Relaxed structures: Pnma SrGd2O4(001) on P4mm BaTiO3(110)

2 cells of SrGd2O4(001) on 3 of BaTiO3(110), with [010] along [1-11]; the film is strained by +0.5% and −2.3% in the plane and +0.8% along its normal. The learned potential PET-MAD placed the film on the substrate, for up to three pairs of terminations. DFT then relaxed up to 6 Å on each side of the interface, with the rest of the substrate held and the rest of the film rigid, and the same atoms of each slab alone.

The interface (21 Ba, 32 Gd, 127 O, 16 Sr and 21 Ti atoms), relaxed in r2SCAN+rVV10:
217
Lattice="4.0379 5.6231 0 -8.0758 5.6231 0 0 0 56" pbc="T T F"
O -6.103 7.019 6.576
O -2.065 7.019 6.576
O 1.973 7.019 6.576
Ba -4.04 5.618 7.598
Ba -0.002 5.618 7.598
Ba -4.04 11.241 7.598
Ti -1.979 2.592 7.84
O -4.111 2.929 7.759
O -0.074 2.929 7.759
Ti -6.017 8.215 7.84
Ti -1.979 8.215 7.84
O -4.111 8.552 7.759
O -6.12 4.353 9.083
O -2.082 4.353 9.083
O 1.956 4.353 9.083
O -2.053 1.456 9.247
O -6.091 7.079 9.247
O -2.053 7.079 9.247
Ba 0.016 2.79 10.596
Ti -5.972 5.542 10.553
Ti -1.935 5.542 10.553
Ti 2.103 5.542 10.553
O -4.129 5.612 10.551
O -0.091 5.612 10.551
O 3.947 5.612 10.551
Ba -4.022 8.413 10.596
Ba 0.016 8.413 10.596
O -2.063 4.217 11.979
O 1.974 4.217 11.979
O -6.101 7.029 11.979
O -2.063 7.029 11.979
O 1.974 7.029 11.979
O -2.063 9.841 11.979
Ti -1.951 2.812 13.384
O -0.085 2.812 13.384
Ba -8.063 5.623 13.384
Ba -4.025 5.623 13.384
Ba 0.013 5.623 13.384
Ti -5.989 8.435 13.384
O -4.123 8.435 13.384
Ti -1.951 8.435 13.384
O -0.085 8.435 13.384
O -2.063 4.217 14.79
O 1.974 4.217 14.79
O -6.101 7.029 14.79
O -2.063 7.029 14.79
O 1.974 7.029 14.79
O -2.063 9.841 14.79
Ba -4.025 2.812 16.196
Ba 0.013 2.812 16.196
Ti -5.989 5.623 16.196
O -4.123 5.623 16.196
Ti -1.951 5.623 16.196
O -0.085 5.623 16.196
Ti 2.087 5.623 16.196
O 3.953 5.623 16.196
Ba -4.025 8.435 16.196
O -2.063 4.217 17.602
O 1.974 4.217 17.602
O -6.101 7.029 17.602
O -2.063 7.029 17.602
O 1.974 7.029 17.602
O -2.063 9.841 17.602
Ti -1.951 2.812 19.008
O -0.085 2.812 19.008
Ba -8.063 5.623 19.008
Ba -4.025 5.623 19.008
Ba 0.013 5.623 19.008
Ti -5.989 8.435 19.008
O -4.123 8.435 19.008
Ti -1.951 8.435 19.008
O -0.085 8.435 19.008
O -2.054 4.21 20.448
O 1.962 4.235 20.43
O -2.05 7.009 20.407
O -6.1 7.052 20.373
O 1.954 7.057 20.441
O -2.062 9.82 20.375
Ba -4.019 2.819 21.843
Ba 0.006 2.789 21.82
Ti -5.982 5.588 21.838
O -4.095 5.613 21.817
O -0.079 5.63 21.83
Ti 2.072 5.56 21.817
O 3.931 5.622 21.782
Ti -1.938 5.7 21.776
Ba -4.061 8.421 21.826
O -2.009 7.026 23.149
O -2.041 9.833 23.125
O 1.952 4.269 23.23
O -6.108 7.01 23.16
O -2.011 1.421 23.392
O -2.024 4.25 23.391
Ba -4.024 11.165 24.522
Ti -2.007 2.906 24.603
Ba -4.164 5.545 24.605
Ti 1.892 2.73 24.741
O -0.016 2.766 24.715
Ba 0.017 5.659 24.69
Ti -2.217 8.276 24.72
O -4.088 8.453 24.652
O -3.828 2.739 24.89
O -2.25 6.847 25.833
O -6.039 6.972 25.893
O -1.817 9.595 25.906
O 1.813 3.945 26.27
O -1.835 3.749 26.537
O -0.466 0.719 26.801
O 0.224 6.603 27.225
Gd -4.087 3.144 27.429
Sr -4.35 7.972 27.371
Gd 0.068 2.685 27.461
Sr -6.56 5.242 27.714
Gd -1.748 5.841 27.897
O -4.032 5.475 28.029
Gd 1.968 5.546 27.96
O -2.072 8.137 28.26
O -6.452 7.279 28.952
O -4.432 9.907 29.075
O 0.336 4.351 29.198
O -1.49 1.636 29.351
O -3.982 3.278 29.942
O -1.951 6.028 30.133
Gd -4.186 5.515 30.422
Gd 2.091 3.259 30.501
Gd -2.227 8.374 30.45
Gd 0.058 0.503 30.558
Sr -1.519 3.644 30.884
Sr 0.446 6.553 30.939
O -6.255 4.91 31.273
O -4.277 7.694 31.335
O 2.569 5.071 31.734
O 0.608 2.226 31.788
O -3.471 5.045 32.531
O -1.452 7.857 32.531
O -2.259 2.088 32.962
O -0.24 4.899 32.962
Sr -5.572 6.516 33.328
Sr -3.553 9.327 33.328
Gd -0.201 2.721 33.816
Gd -3.979 3.278 33.793
Gd 1.818 5.532 33.816
Gd -1.96 6.09 33.793
O 0.031 0.495 34.195
O 2.05 3.306 34.195
O -5.624 4.401 34.943
O -3.605 7.212 34.943
O -2.514 4.401 35.36
O -0.496 7.213 35.36
O -0.096 2.682 36.108
O 1.923 5.493 36.108
Gd 0.135 0.454 36.488
Gd 2.154 3.265 36.488
Gd -4.162 5.521 36.509
Gd -2.143 8.332 36.509
Sr -2.567 2.288 36.975
Sr -0.548 5.099 36.975
O -5.881 6.712 37.339
O -3.862 9.523 37.339
O -4.669 3.755 37.771
O -2.65 6.566 37.771
O -0.633 0.945 38.565
O 1.385 3.756 38.565
O -1.843 3.901 39.001
O 0.176 6.712 39.001
Sr -6.604 5.1 39.363
Sr -4.585 7.912 39.363
Gd -0.123 2.709 39.829
Gd 1.896 5.52 39.829
Gd -3.902 3.265 39.851
Gd -1.883 6.077 39.851
O -4.133 5.494 40.23
O -2.115 8.305 40.23
O -6.553 7.212 40.977
O -4.534 10.023 40.977
O -1.585 1.588 41.395
O 0.433 4.399 41.395
O -4.006 3.307 42.142
O -1.987 6.119 42.142
Gd 0.06 0.466 42.544
Gd 2.079 3.278 42.544
Gd -4.237 5.535 42.522
Gd -2.218 8.346 42.522
Sr -1.535 3.7 43.01
Sr 0.484 6.512 43.01
O -6.296 4.9 43.376
O -4.277 7.711 43.376
O 0.566 2.234 43.806
O 2.586 5.046 43.806
O -3.471 5.045 44.601
O -1.452 7.857 44.601
O -2.221 2.072 45.007
O -0.202 4.884 45.007
Sr -5.527 6.48 45.417
Sr -3.508 9.292 45.417
Gd -3.967 3.274 45.819
Gd -1.948 6.086 45.819
Gd -0.204 2.763 45.865
Gd 1.815 5.574 45.865
O 0.039 0.477 46.216
O 2.058 3.289 46.216
O -5.577 4.405 46.947
O -3.559 7.216 46.947
O -2.334 4.248 47.232
O -0.315 7.06 47.232
O -0.012 2.641 48.27
O 2.006 5.452 48.27
Gd -7.706 5.897 48.346
Gd -5.687 8.709 48.346
Gd -4.024 5.447 48.615
Gd -2.005 8.259 48.615
Sr -2.487 2.259 48.758
Sr -0.468 5.07 48.758
O -5.805 6.665 48.994
O -3.786 9.476 48.994
O -4.281 3.501 49.52
O -2.262 6.312 49.52

The strained slab of Pnma SrGd2O4(001) alone (32 Gd, 64 O and 16 Sr atoms), relaxed in r2SCAN+rVV10:
112
Lattice="4.0379 5.6231 0 -8.0758 5.6231 0 0 0 35.84" pbc="T T F"
O -0.152 0.613 6.488
O 1.867 3.425 6.488
O -1.698 3.802 6.918
O 0.321 6.614 6.918
Sr -6.449 5.011 7.276
Sr -4.43 7.823 7.276
Gd 0.068 2.586 7.387
Gd 2.087 5.398 7.387
Gd -3.572 3.016 7.691
Gd -1.553 5.828 7.691
O -3.984 5.402 7.772
O -1.966 8.213 7.772
O -6.298 7.003 8.813
O -4.28 9.814 8.813
O -1.537 1.59 9.056
O 0.481 4.401 9.056
O -3.936 3.24 9.853
O -1.917 6.052 9.853
Gd 0.102 0.438 10.232
Gd 2.121 3.249 10.232
Gd -4.216 5.551 10.175
Gd -2.198 8.363 10.175
Sr -1.473 3.649 10.687
Sr 0.546 6.461 10.687
O -6.23 4.86 11.074
O -4.211 7.671 11.074
O 0.623 2.194 11.491
O 2.642 5.005 11.491
O -3.438 5.018 12.265
O -1.419 7.83 12.265
O -2.226 2.061 12.695
O -0.207 4.873 12.695
Sr -5.54 6.489 13.061
Sr -3.521 9.3 13.061
Gd -0.168 2.694 13.549
Gd -3.946 3.251 13.526
Gd 1.851 5.505 13.549
Gd -1.927 6.063 13.526
O 0.063 0.468 13.928
O 2.082 3.279 13.928
O -5.591 4.374 14.677
O -3.573 7.186 14.677
O -2.482 4.375 15.093
O -0.463 7.186 15.093
O -0.063 2.655 15.841
O 1.956 5.466 15.841
Gd 0.167 0.427 16.221
Gd 2.186 3.239 16.221
Gd -4.129 5.494 16.242
Gd -2.11 8.306 16.242
Sr -2.534 2.261 16.708
Sr -0.515 5.073 16.708
O -5.848 6.685 17.073
O -3.829 9.496 17.073
O -4.637 3.728 17.505
O -2.618 6.539 17.505
O -0.601 0.918 18.298
O 1.418 3.73 18.298
O -1.81 3.874 18.734
O 0.209 6.686 18.734
Sr -6.571 5.073 19.097
Sr -4.552 7.885 19.097
Gd -0.091 2.682 19.562
Gd -3.87 3.238 19.584
Gd 1.928 5.494 19.562
Gd -1.85 6.05 19.584
O -4.101 5.467 19.964
O -2.082 8.279 19.964
O -6.52 7.185 20.71
O -4.501 9.996 20.71
O -1.553 1.561 21.128
O 0.466 4.372 21.128
O -3.974 3.28 21.875
O -1.955 6.092 21.875
Gd 0.092 0.439 22.277
Gd 2.111 3.251 22.277
Gd -4.205 5.508 22.255
Gd -2.186 8.319 22.255
Sr -1.502 3.674 22.743
Sr 0.517 6.485 22.743
O -6.263 4.873 23.109
O -4.245 7.684 23.109
O 0.599 2.208 23.539
O 2.618 5.019 23.539
O -3.438 5.018 24.334
O -1.419 7.83 24.334
O -2.188 2.046 24.74
O -0.169 4.857 24.74
Sr -5.495 6.453 25.151
Sr -3.476 9.265 25.151
Gd -0.171 2.736 25.598
Gd -3.935 3.248 25.552
Gd 1.848 5.547 25.598
Gd -1.916 6.059 25.552
O 0.072 0.45 25.95
O 2.091 3.262 25.95
O -5.545 4.378 26.681
O -3.526 7.189 26.681
O -2.302 4.222 26.965
O -0.283 7.033 26.965
O 0.02 2.614 28.003
O 2.039 5.426 28.003
Gd -7.673 5.87 28.079
Gd -5.654 8.682 28.079
Gd -3.992 5.421 28.348
Gd -1.973 8.232 28.348
Sr -2.454 2.232 28.492
Sr -0.435 5.044 28.492
O -5.772 6.638 28.727
O -3.753 9.45 28.727
O -4.248 3.474 29.254
O -2.229 6.286 29.254
